Relaxed point defects in Mg3Si2Te6 (P-31c)

Each is one defect in a periodic cell, named by the atoms that it adds and removes. Nearby atoms may have rearranged, and its site needn't be the most stable one. Unless it was free, the lattice is the bulk crystal's, which may come from another functional.

Si in place of one Mg atom (Mg17Si13Te36, charge -1, atomic moments summing to 0.4 μB), loosely relaxed in r2SCAN:
66
Lattice="10.6899 6.1718 0 0 12.3436 0 0 0 14.6645" pbc="T T T"
Mg 0.009 4.127 0.024
Mg 0.009 8.206 0.042
Mg 3.554 2.106 0.066
Si 3.633 6.174 1.138
Si 0.017 12.329 1.172
Si 7.156 12.377 1.164
Te 6.076 6.181 1.782
Te 2.422 8.294 1.79
Te 5.911 10.277 1.8
Te 2.445 12.297 1.815
Te 5.929 14.475 1.835
Te 9.484 16.398 1.814
Te 2.327 4.085 1.894
Te 9.435 8.223 1.891
Te 9.562 12.311 1.864
Si 0.074 3.822 3.546
Mg 7.147 4.13 3.653
Mg 3.568 10.27 3.65
Te 1.143 6.12 5.402
Te 1.171 2.051 5.496
Te 4.81 4.102 5.492
Te 8.251 6.143 5.509
Te 4.742 8.295 5.524
Te 1.248 10.229 5.506
Te 8.314 10.252 5.48
Te 4.662 12.334 5.49
Te 8.273 14.443 5.53
Si 3.53 6.174 6.154
Si 7.082 12.309 6.18
Si 10.669 18.464 6.178
Mg 0.001 8.171 7.238
Mg 3.571 2.061 7.278
Mg 7.103 8.284 7.297
Mg 10.654 10.296 7.279
Mg 7.109 4.115 7.38
Mg 3.557 10.294 7.387
Si 3.558 6.172 8.484
Si 10.678 6.165 8.508
Si 7.098 12.364 8.509
Te 2.346 4.052 9.106
Te 2.292 8.245 9.142
Te 9.446 8.266 9.147
Te 9.536 12.341 9.145
Te 9.501 16.371 9.145
Te 5.985 6.196 9.152
Te 5.901 10.266 9.214
Te 2.409 12.36 9.182
Te 5.856 14.453 9.174
Mg 3.533 2.088 10.996
Mg 7.155 8.235 10.979
Mg 10.687 14.378 10.991
Te 4.764 4.081 12.795
Te 1.159 6.21 12.839
Te 8.289 6.191 12.807
Te 4.82 8.302 12.755
Te 1.213 10.225 12.807
Te 8.355 10.244 12.843
Te 8.354 14.434 12.821
Te 1.218 2.098 12.868
Te 4.695 12.418 12.856
Si 3.601 6.206 13.475
Si 0.011 12.323 13.502
Si 7.128 12.345 13.498
Mg 7.104 8.247 14.65
Mg 3.587 10.284 14.594
Mg 7.135 16.461 14.611

Si in place of one Te atom (Mg18Si13Te35, charge +2), relaxed in r2SCAN:
66
Lattice="10.6899 6.1718 0 0 12.3436 0 0 0 14.6645" pbc="T T T"
Mg 0.035 8.19 0.002
Si 3.61 6.057 1.09
Si 7.143 12.388 1.138
Si 10.611 6.373 1.412
Te 6.044 6.065 1.733
Te 2.337 3.997 1.783
Te 2.519 8.22 1.797
Te 5.885 10.291 1.752
Te 9.561 12.386 1.834
Te 5.899 14.465 1.819
Te 9.354 8.431 1.936
Te 9.499 16.402 1.855
Si 1.308 11.059 2.567
Mg 7.106 4.124 3.695
Mg 3.843 10.136 3.686
Mg 10.677 10.379 3.701
Te 1.104 10.516 5.125
Te 1.16 6.277 5.439
Te 1.193 2.227 5.497
Te 4.791 4.087 5.483
Te 8.208 6.244 5.462
Te 4.819 8.27 5.545
Te 8.37 10.306 5.535
Te 4.685 12.308 5.497
Te 8.312 14.479 5.531
Si 10.609 6.34 6.119
Si 3.569 6.172 6.159
Si 7.11 12.362 6.195
Mg 3.559 2.092 7.296
Mg 7.091 4.144 7.366
Mg 0.009 4.209 7.362
Mg 7.178 8.271 7.352
Mg 3.814 10.271 7.448
Mg 10.59 14.242 7.357
Si 0.025 12.349 8.448
Si 3.58 6.207 8.491
Si 7.129 12.385 8.532
Te 2.296 8.325 9.028
Te 2.349 4.113 9.15
Te 2.443 12.33 9.1
Te 9.52 16.408 9.086
Te 6.008 6.2 9.157
Te 9.521 8.264 9.171
Te 5.862 14.451 9.182
Te 6.007 10.253 9.256
Te 9.54 12.332 9.258
Mg 3.497 14.339 10.945
Mg 7.274 8.163 10.993
Mg 0.044 8.314 10.983
Te 4.816 4.109 12.58
Te 4.848 8.189 12.718
Te 1.151 6.235 12.774
Te 8.34 10.244 12.831
Te 8.354 14.437 12.809
Te 1.257 2.108 12.917
Te 8.391 6.201 12.914
Te 4.648 12.39 12.926
Te 1.239 10.269 12.976
Si 3.58 6.132 13.418
Si 7.122 12.342 13.472
Si 0.089 12.379 13.72
Mg 3.722 2.292 14.521
Mg 7.016 4.075 14.46
Mg 3.727 10.067 14.481
Mg 10.674 10.351 14.624
Mg 7.123 8.226 14.651

Si in place of one Te atom (Mg18Si13Te35, charge +4), loosely relaxed in r2SCAN:
66
Lattice="10.6899 6.1718 0 0 12.3436 0 0 0 14.6645" pbc="T T T"
Mg 7.214 8.274 0.026
Si 3.617 6.103 1.081
Si 7.193 12.481 1.094
Si 10.645 6.154 1.322
Te 5.993 10.37 1.719
Te 2.316 4.132 1.813
Te 5.96 6.226 1.849
Te 2.556 8.683 1.85
Te 9.613 12.446 1.801
Te 5.836 14.501 1.8
Te 9.173 16.382 1.833
Te 9.552 8.287 1.976
Si 0.871 10.535 2.613
Mg 6.947 4.102 3.82
Mg 10.667 10.383 3.787
Mg 4.159 10.179 3.859
Te 1.185 10.403 5.102
Te 8.222 6.224 5.442
Te 1.16 6.293 5.435
Te 1.235 2.179 5.466
Te 4.724 4.047 5.536
Te 8.347 10.283 5.522
Te 8.312 14.469 5.527
Te 4.895 8.198 5.613
Te 4.707 12.325 5.578
Si 10.633 6.294 6.048
Si 3.552 6.153 6.197
Si 7.141 12.357 6.239
Mg 0.005 4.176 7.339
Mg 3.52 2.078 7.37
Mg 7.079 4.123 7.38
Mg 7.226 8.236 7.404
Mg 10.591 14.233 7.366
Mg 3.934 10.237 7.54
Si 0.061 12.294 8.39
Si 3.585 6.203 8.524
Si 7.158 12.393 8.579
Te 2.324 8.337 9.023
Te 9.586 8.218 9.144
Te 2.454 12.285 9.116
Te 9.507 16.402 9.064
Te 2.315 4.127 9.171
Te 6.017 6.169 9.187
Te 5.866 14.454 9.211
Te 6.075 10.248 9.325
Te 9.573 12.314 9.266
Mg 3.451 2.027 10.887
Mg 0.055 8.324 10.892
Mg 7.342 8.135 10.956
Te 4.702 4.213 12.609
Te 1.127 6.229 12.722
Te 4.903 8.251 12.723
Te 8.273 14.484 12.665
Te 8.38 10.255 12.842
Te 8.355 6.195 12.946
Te 1.246 10.197 12.929
Te 4.675 12.485 12.873
Te 1.257 2.062 12.965
Si 3.522 6.292 13.397
Si 7.145 12.374 13.428
Si 0.088 12.289 13.638
Mg 6.908 4.057 14.363
Mg 3.843 10.236 14.359
Mg 10.534 14.326 14.448
Mg 3.698 2.326 14.526
Mg 10.675 10.341 14.63

Si in place of one Te atom (Mg18Si13Te35, charge -2), relaxed in r2SCAN:
66
Lattice="10.6899 6.1718 0 0 12.3436 0 0 0 14.6645" pbc="T T T"
Mg 0.041 8.247 0.06
Mg 7.159 8.23 0.079
Mg 3.406 10.475 0.096
Mg 3.414 14.171 0.125
Si 7.147 12.326 1.143
Si 3.53 6.165 1.22
Si 0.3 12.314 1.231
Te 9.521 8.218 1.788
Te 5.943 10.239 1.822
Te 9.582 12.284 1.786
Si 2.485 12.352 1.771
Te 5.962 14.428 1.822
Te 9.481 16.448 1.764
Te 2.368 4.019 1.855
Te 5.974 6.128 1.854
Te 2.344 8.27 1.886
Mg 3.416 10.6 3.427
Mg 10.66 10.21 3.554
Mg 7.197 16.419 3.573
Te 1.164 2.125 5.522
Te 4.831 4.109 5.499
Te 1.135 6.125 5.495
Te 8.257 6.152 5.468
Te 4.703 8.324 5.481
Te 1.249 10.274 5.5
Te 8.385 10.279 5.514
Te 4.714 12.355 5.497
Te 8.321 14.465 5.525
Si 3.562 6.186 6.153
Si 10.674 6.165 6.161
Si 7.124 12.349 6.181
Mg 7.08 8.226 7.235
Mg 3.575 2.068 7.261
Mg 0.018 8.234 7.267
Mg 7.127 4.137 7.372
Mg 3.556 10.31 7.352
Mg 10.687 10.28 7.39
Si 3.558 6.186 8.486
Si 10.679 6.189 8.492
Si 7.134 12.36 8.512
Te 2.395 4.05 9.148
Te 9.388 8.246 9.139
Te 5.944 10.227 9.136
Te 9.499 16.404 9.139
Te 5.973 6.209 9.171
Te 2.309 8.261 9.161
Te 2.417 12.378 9.157
Te 9.56 12.374 9.178
Te 5.877 14.441 9.161
Mg 10.683 14.401 11.044
Mg 3.578 2.067 11.071
Mg 7.071 8.224 11.087
Te 4.739 12.327 12.742
Te 1.176 2.061 12.752
Te 1.188 10.212 12.783
Te 8.357 10.234 12.797
Te 8.375 14.428 12.841
Te 4.738 4.017 12.915
Te 1.154 6.177 12.86
Te 8.244 6.208 12.863
Te 4.77 8.285 12.925
Si 3.573 6.155 13.55
Si 7.134 12.328 13.47
Si 0.002 12.308 13.568
Mg 0.038 4.025 14.635
Mg 7.142 16.463 14.632

Si in place of one Te atom (Mg18Si13Te35, charge +1, atomic moments summing to 0.4 μB), relaxed in r2SCAN:
66
Lattice="10.6899 6.1718 0 0 12.3436 0 0 0 14.6645" pbc="T T T"
Mg 7.207 8.164 0.001
Mg 10.686 14.402 0.047
Si 3.565 6.178 1.124
Si 7.155 12.366 1.132
Si 0.017 12.27 1.476
Te 6.005 10.214 1.729
Te 2.339 4.077 1.806
Te 5.979 6.123 1.782
Te 2.416 8.322 1.823
Te 9.574 12.314 1.809
Te 9.292 16.365 1.78
Te 9.477 8.271 1.885
Te 5.84 14.384 1.869
Si 1.957 11.925 2.834
Mg 3.92 10.245 3.567
Mg 7.085 4.128 3.651
Mg 10.636 10.287 3.657
Te 1.063 10.512 4.921
Te 1.123 6.23 5.442
Te 1.177 2.187 5.482
Te 4.779 4.097 5.479
Te 8.177 6.234 5.465
Te 4.756 8.3 5.514
Te 8.357 10.289 5.521
Te 4.723 12.342 5.478
Te 8.312 14.479 5.536
Si 3.54 6.182 6.137
Si 10.603 6.267 6.076
Si 7.127 12.361 6.209
Mg 3.547 2.085 7.273
Mg 7.125 8.264 7.31
Mg 3.677 10.307 7.338
Mg 7.086 4.149 7.36
Mg 10.674 10.344 7.356
Mg 10.566 14.193 7.37
Si 0.007 12.326 8.41
Si 3.553 6.208 8.472
Si 7.106 12.359 8.541
Te 2.262 8.317 9.025
Te 2.342 4.098 9.137
Te 9.484 8.234 9.129
Te 2.421 12.344 9.079
Te 9.507 16.388 9.081
Te 5.976 6.202 9.154
Te 5.943 10.23 9.199
Te 5.841 14.438 9.175
Te 9.514 12.301 9.276
Mg 7.234 8.18 10.99
Mg 0.019 8.282 11.006
Mg 3.51 14.363 10.978
Te 4.819 4.128 12.672
Te 1.135 6.228 12.804
Te 4.863 8.202 12.755
Te 8.349 10.225 12.803
Te 8.334 14.437 12.811
Te 8.429 6.193 12.904
Te 1.257 10.221 12.932
Te 4.657 12.388 12.939
Te 1.299 2.052 12.98
Si 3.56 6.168 13.45
Si 7.134 12.327 13.467
Si 0.124 12.299 13.766
Mg 3.732 10.088 14.529
Mg 3.738 2.293 14.581
Mg 7.09 4.128 14.568
Mg 10.678 10.273 14.628

Si in place of one Te atom (Mg18Si13Te35, charge +3, atomic moments summing to 0.5 μB), relaxed in r2SCAN:
66
Lattice="10.6899 6.1718 0 0 12.3436 0 0 0 14.6645" pbc="T T T"
Mg 7.168 8.256 0.002
Si 3.603 6.146 1.115
Si 7.168 12.441 1.113
Si 10.617 6.267 1.348
Te 5.934 10.338 1.724
Te 2.329 4.098 1.793
Te 6.021 6.137 1.773
Te 2.509 8.471 1.821
Te 9.584 12.423 1.82
Te 5.857 14.48 1.81
Te 9.299 16.406 1.845
Te 9.465 8.373 1.947
Si 1.04 10.748 2.603
Mg 0.008 4.21 3.736
Mg 6.991 4.122 3.75
Mg 4.045 10.123 3.797
Te 1.152 10.426 5.138
Te 1.164 6.275 5.441
Te 1.218 2.188 5.479
Te 4.753 4.052 5.516
Te 8.221 6.224 5.456
Te 8.366 10.285 5.517
Te 4.702 12.297 5.536
Te 8.307 14.472 5.519
Te 4.876 8.211 5.6
Si 10.628 6.302 6.086
Si 3.562 6.148 6.185
Si 7.135 12.35 6.21
Mg 3.533 2.07 7.337
Mg 0.007 4.185 7.345
Mg 10.587 14.243 7.346
Mg 7.087 4.126 7.373
Mg 7.219 8.248 7.383
Mg 3.874 10.243 7.497
Si 0.05 12.316 8.423
Si 3.584 6.2 8.514
Si 7.151 12.383 8.549
Te 2.305 8.325 9.024
Te 2.455 12.299 9.116
Te 9.516 16.399 9.073
Te 2.332 4.115 9.161
Te 6.015 6.181 9.174
Te 9.562 8.236 9.159
Te 5.864 14.443 9.187
Te 6.045 10.246 9.28
Te 9.564 12.325 9.251
Mg 3.478 2.017 10.918
Mg 0.051 8.313 10.939
Mg 7.305 8.155 10.977
Te 4.751 4.172 12.596
Te 4.879 8.222 12.712
Te 8.309 14.48 12.741
Te 1.141 6.25 12.763
Te 8.363 10.255 12.833
Te 1.255 2.095 12.939
Te 8.373 6.2 12.923
Te 4.667 12.448 12.901
Te 1.238 10.234 12.953
Si 3.555 6.222 13.432
Si 7.139 12.367 13.447
Si 0.09 12.339 13.663
Mg 6.931 4.088 14.424
Mg 3.794 10.156 14.401
Mg 3.707 2.326 14.526
Mg 10.679 10.361 14.622
Mg 10.61 14.362 14.561

Te in place of one Mg atom (Mg17Si12Te37, charge -2), relaxed in r2SCAN:
66
Lattice="10.6899 6.1718 0 0 12.3436 0 0 0 14.6645" pbc="T T T"
Mg 7.17 8.198 0.036
Mg 10.608 14.658 0.03
Mg 3.488 2.092 0.118
Si 3.33 6.095 1.09
Si 10.648 6.188 1.186
Si 7.215 12.318 1.264
Te 5.867 6.136 1.68
Te 2.386 8.327 1.828
Te 5.912 10.232 1.846
Te 5.926 14.414 1.826
Te 9.406 16.429 1.837
Te 2.385 12.278 1.87
Te 9.287 8.093 2.026
Te 2.719 3.949 2.247
Te 9.354 12.515 2.558
Mg 0.075 3.959 3.224
Mg 7.002 4.189 3.571
Mg 3.588 10.227 3.638
Te 1.137 2.102 5.476
Te 1.144 6.106 5.465
Te 4.774 8.243 5.492
Te 1.22 10.23 5.477
Te 4.698 12.299 5.457
Te 4.885 4.09 5.577
Te 8.236 6.085 5.559
Te 8.354 10.211 5.553
Te 8.217 14.484 5.615
Si 3.551 6.149 6.151
Si 7.109 12.293 6.194
Si 10.673 18.486 6.154
Mg 3.556 14.344 7.205
Mg 10.677 14.337 7.236
Mg 7.122 8.237 7.312
Mg 3.556 10.26 7.321
Mg 10.669 10.274 7.35
Mg 7.097 4.104 7.496
Si 3.557 6.156 8.473
Si 7.087 12.326 8.519
Si 10.679 18.507 8.49
Te 2.423 3.969 9.031
Te 2.308 8.255 9.082
Te 2.413 12.333 9.142
Te 5.961 6.201 9.214
Te 9.444 8.236 9.185
Te 5.871 10.221 9.154
Te 9.517 12.336 9.169
Te 5.797 14.373 9.187
Te 9.523 16.363 9.15
Mg 7.058 8.274 11.041
Mg 10.686 14.43 11.044
Mg 3.483 14.289 11.118
Te 1.387 5.941 12.042
Te 8.268 14.43 12.737
Te 4.763 4.021 12.826
Te 8.305 6.15 12.792
Te 8.298 10.106 12.811
Te 1.256 10.228 12.831
Te 1.236 2.11 12.915
Te 4.811 8.217 12.881
Te 4.764 12.386 12.997
Si 3.493 6.118 13.394
Si 0.028 12.352 13.509
Si 7.25 12.251 13.559
Mg 7.088 4.097 14.599
Te 0.147 5.796 14.641
Mg 3.619 10.27 14.643

Te in place of one Mg atom (Mg17Si12Te37, charge -4), relaxed in r2SCAN:
66
Lattice="10.6899 6.1718 0 0 12.3436 0 0 0 14.6645" pbc="T T T"
Mg 7.12 4.125 0.031
Mg 3.59 10.353 0.003
Mg 3.665 2.234 0.14
Mg 10.685 14.393 0.126
Mg 7.314 8.052 0.424
Si 7.666 11.756 0.7
Si 3.61 6.186 1.206
Si 0.022 0.039 1.323
Te 6.085 14.354 1.625
Te 5.94 10.254 1.801
Mg 10.638 10.301 1.796
Te 2.429 8.311 1.895
Te 2.495 12.34 1.884
Te 9.505 16.411 1.857
Te 6.006 6.102 1.956
Te 2.641 4.065 2.102
Te 9.41 12.731 2.204
Te 9.465 7.898 2.637
Mg 6.985 16.12 3.606
Mg 3.656 10.362 3.693
Te 1.203 6.127 5.378
Te 4.788 8.21 5.426
Te 1.209 10.304 5.431
Te 1.221 2.096 5.587
Te 8.363 10.266 5.605
Te 4.769 12.308 5.613
Te 4.861 4.037 5.651
Te 8.25 5.991 5.655
Te 8.205 14.401 5.702
Si 3.553 6.143 6.153
Si 10.686 6.204 6.253
Si 7.139 12.225 6.569
Mg 0.113 8.244 7.083
Mg 3.483 10.249 7.239
Mg 0.032 4.15 7.275
Mg 7.134 8.212 7.251
Mg 3.524 14.303 7.349
Mg 7.159 16.357 7.554
Si 3.593 6.165 8.489
Si 10.685 6.178 8.576
Te 9.805 12.59 8.914
Te 5.638 10.032 8.978
Si 7.181 12.157 8.989
Te 2.38 8.267 9.129
Te 2.372 4.061 9.153
Te 5.999 6.124 9.229
Te 9.427 8.272 9.201
Te 2.407 12.289 9.244
Te 9.589 16.366 9.208
Te 5.843 14.339 9.28
Mg 6.974 8.332 10.944
Mg 3.522 2.064 11.023
Mg 0.112 8.159 11.014
Te 8.047 11.06 11.427
Te 4.781 4.201 12.783
Te 8.394 14.651 12.8
Te 1.34 2.147 12.903
Te 1.153 6.281 12.922
Te 8.323 6.29 12.926
Te 4.628 12.543 12.921
Te 4.945 8.34 13.01
Te 1.203 10.286 12.975
Si 7.102 12.55 13.237
Si 3.582 6.266 13.53
Si 0.07 0.116 13.62
Te 9.112 9.957 14.209

Te in place of one Mg atom (Mg17Si12Te37, charge +1, atomic moments summing to 0.6 μB), relaxed in r2SCAN:
66
Lattice="10.6899 6.1718 0 0 12.3436 0 0 0 14.6645" pbc="T T T"
Mg 7.063 8.202 0.036
Mg 10.66 14.439 0.142
Si 0.036 0.038 1.104
Si 3.564 6.201 1.184
Si 7.122 12.38 1.267
Te 9.442 8.294 1.843
Te 2.441 12.316 1.804
Te 5.876 14.49 1.832
Te 9.463 16.511 1.837
Te 2.352 4.079 1.886
Te 5.984 6.131 1.855
Te 2.371 8.297 1.857
Te 5.906 10.252 1.854
Te 9.429 12.623 2.212
Mg 3.579 10.29 3.699
Mg 10.636 10.367 3.734
Mg 7.112 16.434 3.701
Te 1.179 2.119 5.487
Te 4.753 4.079 5.474
Te 1.123 6.19 5.512
Te 8.257 6.186 5.455
Te 4.752 8.273 5.52
Te 8.35 10.245 5.517
Te 1.228 10.256 5.479
Te 4.693 12.342 5.484
Te 8.29 14.473 5.55
Si 10.68 6.171 6.14
Si 3.543 6.166 6.167
Si 7.11 12.333 6.164
Mg 3.543 2.047 7.284
Mg 7.091 4.132 7.332
Mg 0 8.245 7.301
Mg 7.117 8.206 7.296
Mg 3.552 10.271 7.352
Mg 10.688 10.287 7.373
Si 0.002 0.015 8.475
Si 3.533 6.158 8.499
Si 7.132 12.332 8.497
Te 5.961 6.133 9.149
Te 2.428 12.304 9.135
Te 5.9 14.426 9.133
Te 9.457 16.432 9.114
Te 2.353 4.04 9.162
Te 2.318 8.247 9.185
Te 9.442 8.258 9.157
Te 5.933 10.218 9.158
Te 9.55 12.353 9.178
Mg 7.096 8.117 10.911
Mg 3.651 14.323 10.905
Mg 10.598 14.473 10.912
Te 1.335 1.929 12.657
Te 4.761 4.033 12.819
Te 8.257 6.209 12.833
Te 4.794 8.227 12.823
Te 1.184 10.162 12.83
Te 8.242 10.202 12.836
Te 4.758 12.336 12.84
Te 1.14 6.298 12.883
Te 8.393 14.413 12.898
Si 0.013 12.297 13.429
Si 3.585 6.124 13.517
Si 7.15 12.353 13.593
Mg 7.124 4.116 14.626
Mg 3.579 10.273 14.614
Mg 3.563 14.356 14.648
Te 10.652 10.337 14.652

Te in place of one Mg atom (Mg17Si12Te37, charge -1, atomic moments summing to 0.6 μB), loosely relaxed in r2SCAN:
66
Lattice="10.6899 6.1718 0 0 12.3436 0 0 0 14.6645" pbc="T T T"
Mg 3.48 2.082 0.048
Te 0.152 5.62 0
Mg 7.221 8.225 0.044
Mg 10.65 14.56 0.151
Si 3.506 6.174 1.099
Si 10.656 6.22 1.193
Si 7.101 12.338 1.252
Te 5.96 6.144 1.734
Te 2.389 8.307 1.842
Te 5.873 10.228 1.847
Te 5.866 14.46 1.814
Te 2.396 12.3 1.852
Te 9.432 16.452 1.852
Te 2.497 4.065 2.01
Te 9.346 8.167 2.016
Te 9.277 12.551 2.468
Mg 10.643 10.211 3.503
Mg 7.063 4.133 3.616
Mg 3.562 10.261 3.651
Te 1.144 2.08 5.49
Te 4.829 4.071 5.505
Te 1.125 6.117 5.472
Te 8.221 6.088 5.547
Te 4.75 8.255 5.488
Te 1.227 10.231 5.483
Te 8.355 10.209 5.548
Te 4.698 12.297 5.462
Te 8.229 14.482 5.599
Si 3.549 6.142 6.128
Si 7.109 12.301 6.179
Si 10.656 18.473 6.157
Mg 3.567 14.326 7.214
Mg 7.106 8.207 7.306
Mg 3.554 10.261 7.34
Mg 10.67 14.362 7.255
Mg 10.672 10.259 7.364
Mg 7.081 4.095 7.46
Si 3.556 6.146 8.456
Si 7.091 12.325 8.508
Si 10.677 18.491 8.493
Te 2.432 3.957 9.01
Te 2.306 8.236 9.092
Te 5.898 10.208 9.148
Te 2.411 12.319 9.148
Te 5.954 6.175 9.189
Te 9.434 8.226 9.169
Te 9.519 12.337 9.16
Te 5.82 14.384 9.177
Te 9.509 16.361 9.155
Mg 0.008 8.234 11.028
Mg 7.103 8.254 11.02
Mg 3.463 14.331 11.065
Te 1.45 5.934 12.115
Te 4.826 4.009 12.811
Te 8.299 6.164 12.813
Te 8.292 10.162 12.815
Te 1.216 2.084 12.872
Te 4.85 8.254 12.872
Te 1.223 10.179 12.87
Te 4.715 12.384 12.927
Te 8.372 14.373 12.859
Si 3.611 6.127 13.398
Si 0.023 12.332 13.516
Si 7.164 12.263 13.558
Mg 3.589 10.286 14.638
Mg 7.133 16.434 14.604

Te in place of one Si atom (Mg18Si11Te37, charge +2), relaxed in r2SCAN:
66
Lattice="10.6899 6.1718 0 0 12.3436 0 0 0 14.6645" pbc="T T T"
Mg 10.662 14.317 0.047
Mg 3.752 14.468 0.014
Si 3.527 6.155 1.131
Si 7.228 12.401 1.099
Te 0.069 12.372 1.477
Te 9.005 16.247 1.747
Te 2.346 4.029 1.792
Te 5.95 6.144 1.76
Te 2.374 8.283 1.782
Te 9.359 8.575 1.828
Te 3.17 12.014 1.789
Te 9.607 12.216 1.833
Te 6.195 14.565 1.83
Te 5.792 10.455 1.864
Mg 0.066 4.111 3.811
Mg 7.085 4.246 3.886
Mg 3.454 10.136 3.925
Te 1.243 2.061 5.494
Te 4.763 4.061 5.519
Te 1.142 6.203 5.494
Te 8.262 6.252 5.521
Te 4.789 8.241 5.539
Te 1.132 10.217 5.518
Te 8.345 10.261 5.517
Te 4.696 12.33 5.526
Te 8.311 14.443 5.538
Si 3.553 6.151 6.199
Si 10.678 6.172 6.194
Si 7.112 12.337 6.205
Mg 0.014 4.124 7.348
Mg 3.582 14.357 7.342
Mg 10.633 14.367 7.349
Mg 7.107 4.12 7.383
Mg 7.141 8.276 7.358
Mg 3.544 10.262 7.382
Si 3.564 6.172 8.532
Si 10.682 6.18 8.525
Si 7.121 12.351 8.531
Te 2.353 4.054 9.155
Te 5.995 6.175 9.182
Te 2.308 8.257 9.171
Te 9.504 8.292 9.19
Te 5.892 10.256 9.184
Te 2.411 12.296 9.199
Te 9.54 12.297 9.199
Te 5.904 14.443 9.195
Te 9.45 16.431 9.176
Mg 7.162 8.285 10.885
Mg 3.553 14.349 10.9
Mg 10.632 14.381 10.898
Te 4.724 4.079 12.703
Te 4.782 8.212 12.723
Te 1.113 6.227 12.78
Te 8.31 6.296 12.829
Te 8.305 10.212 12.82
Te 4.725 12.403 12.817
Te 8.374 14.434 12.79
Te 1.321 2.049 12.933
Te 1.099 10.215 12.873
Si 7.153 12.344 13.426
Si 0.018 0.014 13.514
Si 3.523 6.153 13.458
Mg 7.021 4.236 14.361
Mg 3.53 10.124 14.358
Mg 0.052 4.147 14.521
Mg 7 8.237 14.613

Te in place of one Si atom (Mg18Si11Te37, charge -2), relaxed in r2SCAN:
66
Lattice="10.6899 6.1718 0 0 12.3436 0 0 0 14.6645" pbc="T T T"
Mg 7.169 8.169 -0.001
Mg 10.633 14.435 0.016
Si 7.12 12.312 1.056
Si 3.565 6.221 1.184
Te 5.959 10.193 1.734
Te 9.562 12.262 1.677
Te 5.837 14.375 1.701
Te 2.357 4.111 1.819
Te 5.983 6.119 1.861
Te 2.332 8.309 1.884
Te 9.45 8.566 1.89
Te 2.85 12.431 1.925
Te 9.075 15.987 1.911
Te 0.007 12.242 2.329
Mg 3.688 10.313 3.604
Mg 6.963 16.308 3.637
Mg 10.676 10.389 3.651
Te 4.786 4.062 5.539
Te 8.242 6.119 5.513
Te 1.128 6.17 5.513
Te 4.77 8.301 5.516
Te 1.295 10.282 5.506
Te 1.148 2.151 5.556
Te 8.378 10.289 5.565
Te 4.736 12.323 5.56
Te 8.282 14.438 5.574
Si 3.564 6.18 6.141
Si 10.676 6.165 6.147
Si 7.127 12.335 6.288
Mg 7.161 8.21 7.308
Mg 3.52 14.371 7.326
Mg 10.685 14.43 7.289
Mg 3.581 10.311 7.407
Mg 10.662 10.291 7.437
Mg 7.135 16.459 7.412
Si 0.005 0.007 8.486
Si 3.566 6.189 8.469
Si 7.133 12.343 8.606
Te 2.315 8.264 9.134
Te 2.367 4.091 9.164
Te 5.974 6.18 9.185
Te 9.436 8.236 9.19
Te 5.959 10.195 9.195
Te 2.417 12.354 9.19
Te 9.568 12.384 9.223
Te 5.86 14.438 9.191
Te 9.52 16.4 9.162
Mg 3.558 2.124 11.036
Mg 7.118 8.138 11.107
Mg 0.069 8.284 11.08
Te 1.303 2.124 12.733
Te 8.37 10.206 12.746
Te 4.698 12.332 12.719
Te 8.306 14.416 12.735
Te 4.813 4.138 12.791
Te 1.159 6.222 12.833
Te 8.296 6.21 12.885
Te 4.768 8.307 12.873
Te 1.12 10.234 12.928
Si 7.12 12.295 13.387
Si 3.572 6.204 13.514
Si 0.047 0.079 13.925
Mg 0.101 4.049 14.518
Mg 3.543 2.088 14.552
Mg 7.128 4.141 14.569
Mg 3.481 10.332 14.621

Te in place of one Si atom (Mg18Si11Te37, charge -4), relaxed in r2SCAN:
66
Lattice="10.6899 6.1718 0 0 12.3436 0 0 0 14.6645" pbc="T T T"
Si 0.105 0.268 0.025
Mg 7.275 8.257 0.04
Mg 7.397 16.427 0.091
Si 7.132 12.345 0.983
Si 3.731 6.192 1.247
Te 9.602 12.255 1.547
Te 9.658 8.764 1.571
Te 5.934 10.26 1.702
Te 2.463 12.405 1.671
Te 5.815 14.374 1.681
Te 2.385 4.139 1.768
Te 6.207 6.142 1.929
Te 2.439 8.258 1.888
Te 9.409 15.505 2.156
Te 9.578 5.959 2.387
Mg 3.531 10.495 3.388
Mg 0.047 4.227 3.528
Mg 7.094 16.292 3.546
Te 1.068 2.125 5.52
Te 4.771 4.07 5.513
Te 1.1 6.142 5.507
Te 4.713 8.321 5.492
Te 1.232 10.278 5.472
Te 8.356 10.251 5.481
Te 4.666 12.316 5.48
Te 8.199 14.417 5.637
Te 8.144 6.025 5.688
Si 3.549 6.186 6.132
Si 10.611 6.136 6.164
Si 7.063 12.27 6.228
Mg 3.461 2.034 7.268
Mg 7.074 8.21 7.307
Mg 10.629 14.406 7.278
Mg 3.523 10.327 7.367
Mg 10.598 10.276 7.427
Mg 7.067 16.4 7.513
Si 3.526 6.185 8.464
Si 7.09 12.279 8.545
Si 10.678 18.507 8.492
Te 2.348 4.076 9.14
Te 2.27 8.275 9.091
Te 5.797 14.38 9.135
Te 5.918 6.178 9.218
Te 9.369 8.204 9.184
Te 5.91 10.161 9.174
Te 2.397 12.364 9.161
Te 9.515 12.367 9.177
Te 9.532 16.372 9.204
Mg 3.637 2.294 11.156
Mg 0.226 8.522 11.239
Mg 7.171 7.977 11.279
Te 8.429 10.253 12.623
Te 4.751 12.341 12.62
Te 1.383 2.09 12.685
Te 1.326 6.256 12.727
Te 8.372 14.436 12.714
Te 4.974 4.156 12.869
Te 4.822 8.353 12.901
Te 8.395 6.223 13.092
Te 1.063 10.372 13.134
Si 7.157 12.308 13.309
Si 3.711 6.208 13.573
Mg 0.264 4.113 14.265
Mg 0.123 8.222 14.624
Mg 3.489 10.403 14.584
Mg 3.524 14.349 14.562
